Relaxed structures from a DFT study of interstitial N next to interstitial O in SiC (P63mc); 4H polytype

They can include metastable forms, forms that only their symmetry keeps from distorting, and reference structures, such as a clean host or a free molecule. Many lattices were held, and may come from another functional. Learned potentials proposed many of the starting structures, and made any amorphous part.

A supercell with the defect (48 C, 1 N, 1 O and 48 Si atoms, charge -1), relaxed in r2SCAN:
98
Lattice="9.2337 5.3311 0 -9.2337 5.3311 0 0 5.3311 10.0772" pbc="T T T"
Si -4.693 7.922 0.026
Si 1.614 7.923 0.026
Si -1.539 7.958 0.01
Si 6.01 5.121 0.146
Si 0.144 10.453 0.145
C -1.539 2.631 1.822
C 1.531 2.65 1.878
C -6.163 5.312 1.891
C -3.084 5.33 1.877
C 0.004 5.33 1.877
C 3.084 5.312 1.892
C -4.651 7.97 1.915
C -1.54 7.989 1.894
C 1.573 7.97 1.916
C 4.624 7.981 1.878
C 6.111 5.293 1.978
C 0.043 10.623 1.978
Si 0.005 1.766 2.513
Si -4.621 4.428 2.505
Si -1.539 4.432 2.493
Si 1.543 4.428 2.505
Si -6.173 7.085 2.539
Si -3.089 7.106 2.515
Si 0.011 7.106 2.515
Si 3.096 7.085 2.539
Si 6.151 7.097 2.513
Si -1.539 9.762 2.538
Si 4.585 4.408 2.576
Si 1.572 9.738 2.576
C -1.538 4.447 4.379
C 1.555 4.436 4.381
C -6.167 7.102 4.43
C -3.081 7.129 4.387
C 0.005 7.129 4.387
C 3.09 7.102 4.43
C 6.159 7.122 4.405
C -4.628 9.766 4.45
C -1.538 9.804 4.402
C 4.602 9.768 4.381
C -0.003 12.453 4.405
C 1.552 9.768 4.451
Si -3.104 5.344 4.98
Si 0.026 5.344 4.979
Si -1.539 8.035 4.993
Si 7.695 8.012 5.045
Si -3.081 10.68 5.04
Si 0.003 10.68 5.04
Si 3.072 5.33 5.058
Si -7.703 8.009 5.056
Si -4.622 7.992 5.054
Si 1.544 7.992 5.054
Si 4.625 8.009 5.055
Si 3.085 10.661 5.059
C 0.069 5.394 6.801
C -1.539 8.086 6.828
C 6.084 10.723 6.802
C -4.624 8.016 6.939
C 1.544 8.017 6.939
C 4.631 8.031 6.936
C -6.156 10.679 6.94
C -3.085 10.698 6.922
C 0.005 10.699 6.922
C 3.076 10.679 6.942
C -1.54 13.342 6.919
C 1.521 13.363 6.936
Si -1.54 6.276 7.39
Si 1.524 6.234 7.54
Si -3.077 8.918 7.529
Si -0.004 8.919 7.529
Si -1.541 11.583 7.546
Si 4.627 11.564 7.541
Si -6.169 8.898 7.559
Si 3.087 8.897 7.559
Si 6.204 8.975 7.61
Si -4.624 11.585 7.554
Si 1.542 11.587 7.554
Si -0.052 14.308 7.611
O 7.694 10.072 8.396
N -1.541 6.803 9.045
C -3.108 8.971 9.434
C 0.03 8.971 9.434
C -1.54 11.544 9.446
C 1.498 6.187 9.458
C 6.048 8.736 9.515
C -6.136 8.857 9.458
C 3.056 8.857 9.458
C -4.668 11.524 9.452
C 1.588 11.526 9.452
C 4.655 11.517 9.46
C 0.105 14.067 9.515
C 7.694 10.833 9.606
Si -1.539 8.186 10.006
Si -4.583 7.984 10.064
Si 1.505 7.983 10.063
Si -6.171 10.628 10.072
Si 3.092 10.628 10.073
Si -3.106 10.701 10.064
Si 0.028 10.702 10.064

A supercell with the defect (48 C, 1 N, 1 O and 48 Si atoms, charge -1), relaxed in HSE06:
98
Lattice="9.2337 5.3311 0 -9.2337 5.3311 0 0 5.3311 10.0772" pbc="T T T"
Si -4.693 7.922 0.026
Si 1.614 7.923 0.026
Si -1.539 7.961 0.008
Si 6.011 5.121 0.146
Si 0.143 10.453 0.146
C -1.539 2.631 1.822
C 1.531 2.65 1.878
C -6.164 5.312 1.891
C -3.083 5.329 1.877
C 0.004 5.33 1.877
C 3.084 5.312 1.892
C -4.651 7.97 1.915
C -1.539 7.989 1.893
C 1.572 7.97 1.915
C 4.624 7.982 1.878
C 6.111 5.293 1.979
C 0.044 10.623 1.979
Si 0.005 1.766 2.514
Si -4.621 4.428 2.504
Si -1.539 4.431 2.492
Si 1.543 4.428 2.505
Si -6.173 7.085 2.539
Si -3.088 7.106 2.514
Si 0.011 7.107 2.514
Si 3.096 7.085 2.539
Si 6.151 7.098 2.514
Si -1.539 9.762 2.537
Si 4.585 4.407 2.577
Si 1.572 9.738 2.577
C -1.539 4.447 4.378
C 1.555 4.436 4.381
C -6.167 7.102 4.43
C -3.081 7.128 4.387
C 0.005 7.129 4.387
C 3.09 7.102 4.43
C 6.16 7.122 4.406
C -1.538 9.804 4.402
C 4.602 9.768 4.381
C -0.003 12.453 4.406
C -4.628 9.766 4.451
C 1.552 9.768 4.452
Si -3.103 5.343 4.979
Si 0.025 5.344 4.979
Si -1.539 8.035 4.992
Si 7.695 8.013 5.046
Si -3.081 10.679 5.039
Si 0.003 10.68 5.04
Si 3.071 5.33 5.058
Si -7.703 8.009 5.056
Si -4.622 7.991 5.054
Si 1.544 7.992 5.054
Si 4.625 8.009 5.055
Si 3.085 10.661 5.059
C 0.068 5.393 6.802
C -1.539 8.085 6.828
C 6.085 10.722 6.803
C -4.624 8.016 6.94
C 1.544 8.017 6.939
C 4.633 8.032 6.936
C -6.156 10.679 6.941
C -3.085 10.697 6.922
C 0.005 10.699 6.922
C 3.076 10.679 6.942
C -1.54 13.343 6.921
C 1.52 13.364 6.936
Si -1.54 6.275 7.39
Si 1.524 6.234 7.541
Si -3.076 8.917 7.53
Si -0.004 8.918 7.529
Si -1.541 11.583 7.547
Si 4.628 11.564 7.543
Si -6.169 8.898 7.559
Si 3.088 8.898 7.559
Si 6.204 8.976 7.61
Si -4.623 11.586 7.554
Si 1.541 11.587 7.554
Si -0.052 14.309 7.611
O 7.694 10.075 8.403
N -1.542 6.799 9.045
C -3.108 8.97 9.434
C 0.03 8.971 9.434
C -1.54 11.544 9.446
C 1.499 6.187 9.459
C 6.048 8.737 9.513
C -6.136 8.857 9.458
C 3.057 8.857 9.458
C -4.668 11.524 9.452
C 1.588 11.526 9.452
C 4.654 11.517 9.461
C 0.106 14.068 9.514
C 7.694 10.83 9.599
Si -1.539 8.184 10.005
Si -4.583 7.984 10.063
Si 1.505 7.983 10.063
Si -6.172 10.628 10.072
Si 3.093 10.628 10.073
Si -3.106 10.702 10.063
Si 0.028 10.702 10.063

A supercell with the defect (48 C, 1 N, 1 O and 48 Si atoms, charge -1), relaxed in PBEsol:
98
Lattice="9.2337 5.3311 0 -9.2337 5.3311 0 0 5.3311 10.0772" pbc="T T T"
Si -4.698 7.92 0.029
Si 1.619 7.92 0.029
Si -1.538 7.963 0.005
Si 6.004 5.119 0.149
Si 0.151 10.452 0.148
C -1.539 2.63 1.823
C 1.532 2.649 1.877
C -6.165 5.313 1.89
C -3.083 5.33 1.877
C 0.003 5.33 1.877
C 3.085 5.313 1.891
C -4.652 7.97 1.917
C -1.539 7.99 1.892
C 1.574 7.969 1.917
C 4.624 7.981 1.877
C 6.111 5.295 1.983
C 0.044 10.624 1.982
Si 0.005 1.767 2.515
Si -4.622 4.428 2.502
Si -1.539 4.43 2.49
Si 1.543 4.427 2.503
Si -6.175 7.084 2.541
Si -3.088 7.107 2.513
Si 0.01 7.107 2.513
Si 3.098 7.084 2.541
Si 6.151 7.098 2.515
Si -1.539 9.764 2.536
Si 4.584 4.407 2.579
Si 1.574 9.737 2.579
C -1.538 4.446 4.376
C 1.557 4.435 4.379
C -6.167 7.101 4.431
C -3.08 7.129 4.387
C 0.005 7.13 4.386
C 3.091 7.101 4.431
C 6.159 7.122 4.406
C -1.538 9.807 4.401
C 4.601 9.767 4.379
C -0.002 12.454 4.406
C -4.629 9.765 4.453
C 1.553 9.767 4.454
Si -3.103 5.343 4.973
Si 0.025 5.343 4.973
Si -1.538 8.037 4.988
Si 7.695 8.012 5.046
Si -3.081 10.68 5.04
Si 0.004 10.68 5.041
Si 3.071 5.329 5.06
Si -7.703 8.009 5.056
Si -4.622 7.99 5.056
Si 1.545 7.991 5.056
Si 4.625 8.009 5.056
Si 3.086 10.661 5.061
C 0.067 5.392 6.799
C -1.54 8.09 6.827
C 6.085 10.721 6.801
C -4.624 8.016 6.942
C 1.544 8.018 6.94
C 4.633 8.033 6.936
C -6.157 10.68 6.942
C -3.086 10.698 6.923
C 0.005 10.699 6.923
C 3.077 10.68 6.944
C -1.54 13.342 6.921
C 1.519 13.365 6.937
Si -1.541 6.281 7.375
Si 1.523 6.235 7.542
Si -3.077 8.918 7.531
Si -0.004 8.918 7.53
Si -1.541 11.583 7.547
Si 4.628 11.566 7.544
Si -6.17 8.899 7.56
Si 3.088 8.899 7.56
Si 6.199 8.974 7.609
Si -4.624 11.587 7.554
Si 1.542 11.588 7.555
Si -0.048 14.307 7.61
O 7.695 10.061 8.4
N -1.545 6.798 9.042
C -3.109 8.972 9.434
C 0.031 8.971 9.434
C -1.54 11.544 9.445
C 1.497 6.188 9.457
C 6.046 8.733 9.512
C -6.135 8.857 9.457
C 3.056 8.857 9.457
C -4.671 11.522 9.451
C 1.591 11.524 9.451
C 4.656 11.519 9.459
C 0.108 14.065 9.513
C 7.694 10.827 9.596
Si -1.54 8.189 10.011
Si -4.581 7.983 10.063
Si 1.505 7.983 10.062
Si -6.174 10.626 10.072
Si 3.096 10.628 10.073
Si -3.106 10.706 10.064
Si 0.029 10.706 10.063

A supercell with the defect (48 C, 1 N, 1 O and 48 Si atoms, charge -1), relaxed in RPBE:
98
Lattice="9.2337 5.3311 0 -9.2337 5.3311 0 0 5.3311 10.0772" pbc="T T T"
Si -4.699 7.919 0.029
Si 1.62 7.92 0.029
Si -1.538 7.962 0.006
Si 6.002 5.118 0.149
Si 0.152 10.45 0.149
C -1.539 2.631 1.824
C 1.532 2.65 1.877
C -6.164 5.313 1.89
C -3.083 5.33 1.877
C 0.003 5.33 1.877
C 3.084 5.313 1.891
C -4.652 7.97 1.917
C -1.539 7.99 1.892
C 1.574 7.97 1.918
C 4.624 7.981 1.877
C 6.11 5.295 1.983
C 0.045 10.625 1.983
Si 0.005 1.767 2.515
Si -4.622 4.428 2.502
Si -1.539 4.431 2.492
Si 1.543 4.428 2.503
Si -6.175 7.084 2.541
Si -3.088 7.107 2.513
Si 0.011 7.107 2.513
Si 3.098 7.084 2.541
Si 6.151 7.099 2.515
Si -1.539 9.764 2.536
Si 4.584 4.407 2.579
Si 1.574 9.737 2.579
C -1.538 4.447 4.377
C 1.556 4.435 4.379
C -6.167 7.101 4.431
C -3.081 7.129 4.387
C 0.005 7.13 4.386
C 3.091 7.101 4.431
C 6.159 7.123 4.405
C -1.538 9.807 4.401
C 4.601 9.767 4.378
C -0.002 12.454 4.406
C -4.629 9.765 4.453
C 1.553 9.767 4.454
Si -3.103 5.343 4.973
Si 0.025 5.343 4.973
Si -1.538 8.037 4.988
Si 7.695 8.012 5.045
Si -3.082 10.68 5.04
Si 0.004 10.68 5.04
Si 3.071 5.329 5.06
Si -7.702 8.009 5.055
Si -4.622 7.99 5.056
Si 1.545 7.991 5.055
Si 4.624 8.009 5.055
Si 3.086 10.661 5.061
C 0.069 5.392 6.798
C -1.54 8.091 6.826
C 6.083 10.721 6.799
C -4.624 8.016 6.942
C 1.544 8.017 6.941
C 4.632 8.031 6.935
C -6.157 10.679 6.942
C -3.086 10.698 6.923
C 0.005 10.699 6.923
C 3.077 10.679 6.944
C -1.54 13.341 6.919
C 1.52 13.364 6.936
Si -1.541 6.281 7.377
Si 1.523 6.235 7.542
Si -3.077 8.918 7.531
Si -0.004 8.919 7.53
Si -1.541 11.582 7.546
Si 4.628 11.565 7.544
Si -6.169 8.898 7.56
Si 3.087 8.898 7.56
Si 6.197 8.971 7.607
Si -4.624 11.586 7.554
Si 1.542 11.587 7.555
Si -0.046 14.305 7.608
O 7.694 10.063 8.399
N -1.544 6.804 9.045
C -3.11 8.973 9.434
C 0.032 8.973 9.434
C -1.54 11.544 9.445
C 1.497 6.188 9.457
C 6.044 8.731 9.512
C -6.134 8.857 9.457
C 3.055 8.857 9.457
C -4.671 11.523 9.451
C 1.592 11.525 9.451
C 4.656 11.519 9.459
C 0.109 14.063 9.513
C 7.694 10.832 9.609
Si -1.54 8.194 10.013
Si -4.582 7.983 10.062
Si 1.505 7.983 10.062
Si -6.174 10.627 10.071
Si 3.096 10.627 10.072
Si -3.107 10.706 10.064
Si 0.029 10.706 10.064
